Relaxed structures from a DFT study of a Si dangling bond (backed by two Si and one Ge, a centre of the Pb family) near the interface of SiO2 on Si0.75Ge0.25(001) strained to Si

They can include metastable forms and reference structures, such as a clean host or a free molecule. Learned potentials proposed many of the starting structures, and made any amorphous part.

A reaction's end (Ge20H7O69Si113, net moment 1 μB), relaxed in HSE06:
209
Lattice="10.8886 0 0 0 10.8886 0 0.5327 0.1803 30.2467" pbc="T T T"
O 2.83 8.211 0.165
O 8.33 2.736 0.257
Si 4.418 4.141 0.628
Si 1.674 7.114 0.597
Si 3.945 9.335 0.64
Si 1.297 1.285 0.701
Si 9.161 9.127 0.742
Si 7.256 1.589 0.761
Si 9.452 3.797 0.838
Si 7.472 7.398 0.764
Si 2.833 5.438 1.843
Si 5.597 8.22 1.937
Si 2.829 0.049 1.975
Si 5.687 2.789 2.046
Si 8.334 5.543 1.968
Si 0.108 8.219 1.959
Si 8.301 10.87 2.084
Si 0.061 2.617 2.163
Si 4.219 1.424 3.314
Si 1.515 4.085 3.297
Si 4.218 6.796 3.251
Si 1.477 9.565 3.34
Si 7.007 4.169 3.386
Si 9.711 6.827 3.366
Si 6.866 9.569 3.394
Si 9.623 1.296 3.505
Si 2.884 8.189 4.64
Si 2.883 2.783 4.694
Ge 0.155 5.425 4.738
Ge 5.543 5.466 4.732
Si 8.308 8.208 4.694
Ge 5.518 0.041 4.769
Si 8.321 2.775 4.759
Ge 0.13 10.839 4.829
Ge 1.525 1.42 6.133
Si 4.195 4.1 6.14
Ge 1.548 6.849 6.109
Ge 6.955 6.862 6.129
Si 4.165 9.519 6.119
Ge 6.94 1.428 6.153
Si 9.672 4.077 6.154
Si 9.615 9.496 6.176
Si 11.016 2.748 7.539
Si 5.552 2.774 7.519
Si 8.316 5.446 7.493
Si 2.879 5.469 7.526
Si 5.552 8.217 7.509
Si 11.015 8.17 7.503
Si 2.857 10.894 7.502
Si 8.298 10.905 7.527
Si 4.197 1.395 8.842
Si 9.661 6.81 8.848
Si 1.49 9.536 8.848
Si 9.635 1.392 8.896
Si 1.519 4.089 8.869
Si 6.954 4.099 8.858
Si 4.213 6.859 8.891
Si 6.923 9.556 8.876
Si 2.89 2.752 10.229
Ge 11.011 5.43 10.244
Si 2.863 8.244 10.249
Si 8.309 8.179 10.185
Si 8.278 2.76 10.264
Ge 5.59 5.457 10.25
Ge 5.532 10.931 10.254
Ge 11.004 10.873 10.252
Ge 1.544 1.379 11.633
Si 4.231 4.08 11.637
Si 9.635 4.092 11.648
Ge 1.515 6.84 11.636
Si 9.609 9.492 11.606
Ge 6.877 1.436 11.708
Ge 6.987 6.851 11.659
Si 4.169 9.603 11.681
Si 11.023 2.731 12.956
Si 2.938 5.462 12.987
Si 10.945 8.143 12.99
Si 5.569 8.249 12.965
Si 8.244 10.83 12.952
Si 8.341 5.455 13.065
Si 2.849 10.94 13.138
Si 5.493 2.805 13.158
Si 9.638 1.3 14.197
Si 1.531 4.103 14.225
Si 4.285 6.882 14.326
Si 1.433 9.454 14.319
Si 6.969 4.15 14.448
Si 6.917 9.517 14.389
Si 9.668 6.815 14.466
Si 4.121 1.479 14.595
Si 8.374 2.662 15.603
Si 10.924 10.804 15.581
Ge 11.152 5.399 15.741
Si 2.838 8.147 15.657
Ge 5.761 5.725 15.811
Si 8.287 8.215 15.804
Ge 5.606 10.923 15.832
O 1.068 0.957 16.32
Si 3.538 2.499 16.741
Si 10.036 3.666 16.878
Si 4.009 9.59 17.038
Si 7.307 1.211 17.087
Si 1.851 6.564 17.077
Si 9.418 9.799 17.066
Si 4.308 4.618 17.227
Si 0.708 2.062 17.453
Ge 6.964 7.142 17.507
H 4.356 1.579 17.581
O 3.044 5.589 17.622
O 8.358 10.945 17.607
O 2.173 2.703 17.658
H 3.034 10.476 17.733
H 9.562 4.12 18.191
O 6.828 2.158 18.33
O 1.116 7.241 18.36
O 10.015 9.007 18.373
O 5.232 4.351 18.552
Si 5.367 8.57 18.601
O 11.021 1.253 18.734
Si 10.678 7.731 19.128
Si 6.444 3.486 19.171
O 9.642 6.481 19.215
O 7.732 4.462 19.327
Si 8.083 6.053 19.435
O 5.931 9.873 19.45
O 4.75 7.562 19.743
Si 10.884 1.301 20.337
O 5.932 3.018 20.61
O 11.122 8.221 20.6
O 9.319 1.261 20.782
O 0.707 2.655 20.816
O 0.701 10.855 20.94
O 4.637 0.783 21.04
O 7.79 6.42 21.002
Si 5.643 10.416 20.954
O 3.306 3.015 21.172
Si 4.737 2.345 21.45
Si 4.57 7.683 21.351
O 1.616 4.992 21.604
Si 10.959 9.502 21.569
O 7.044 10.904 21.566
Si 1.823 3.374 21.727
O 3.048 7.292 21.708
O 4.952 9.201 21.778
O 9.371 9.743 21.802
Si 8.595 0.272 21.85
O 5.528 6.681 22.168
Si 7.029 6.154 22.413
Si 2.327 6.107 22.533
O 6.994 4.589 22.853
O 5.197 2.569 22.986
O 0.788 9.219 22.978
O 1.571 2.813 23.217
O 8.736 0.924 23.31
O 3.458 5.293 23.35
O 1.309 6.737 23.609
O 7.682 6.999 23.628
Si 6.204 3.535 23.81
H 2.001 3.221 23.972
Si 0.654 8.112 24.142
O 10.006 7.813 24.453
O 7.208 2.59 24.644
Si 8.077 1.23 24.739
O 5.338 4.392 24.876
Si 3.917 5.146 24.877
Si 8.588 7.272 24.939
O 7.158 10.847 25.181
O 2.748 4.228 25.533
O 1.361 8.648 25.473
O 4.046 6.594 25.562
O 9.302 1.48 25.76
O 8.765 5.875 25.752
O 7.962 8.417 25.907
O 5.439 8.846 25.961
H 2.819 10.629 26.06
Si 6.873 9.588 26.167
O 0.756 2.715 26.378
Si 2.132 9.466 26.632
Si 4.532 7.685 26.652
Si 2.029 3.597 26.833
Si 10.153 2.273 26.869
O 9.369 3.656 27.211
Si 8.98 5.234 27.222
O 3.231 8.432 27.263
O 3.114 2.661 27.573
O 5.298 4.179 27.649
O 1.072 9.987 27.74
O 6.909 10.209 27.668
O 1.611 4.813 27.798
O 5.378 6.858 27.769
O 10.18 6.067 27.95
O 5.358 1.479 27.983
O 7.599 5.407 28.032
O 10.351 1.224 28.095
Si 4.564 2.858 28.249
Si 6.021 5.476 28.322
Si 6.146 0.27 28.731
Si 0.584 5.56 28.79
Si 11.027 10.799 28.78
O 9.929 9.782 29.412
O 1.401 6.749 29.513
H 7.726 7.337 29.578
O 5.104 10.239 29.558
O 7.218 0.978 29.701
O 4.411 3.167 29.831
O 10.927 4.488 29.857
O 5.782 5.389 29.928
H 2.385 2.417 29.987
O 0.988 0.369 30.07
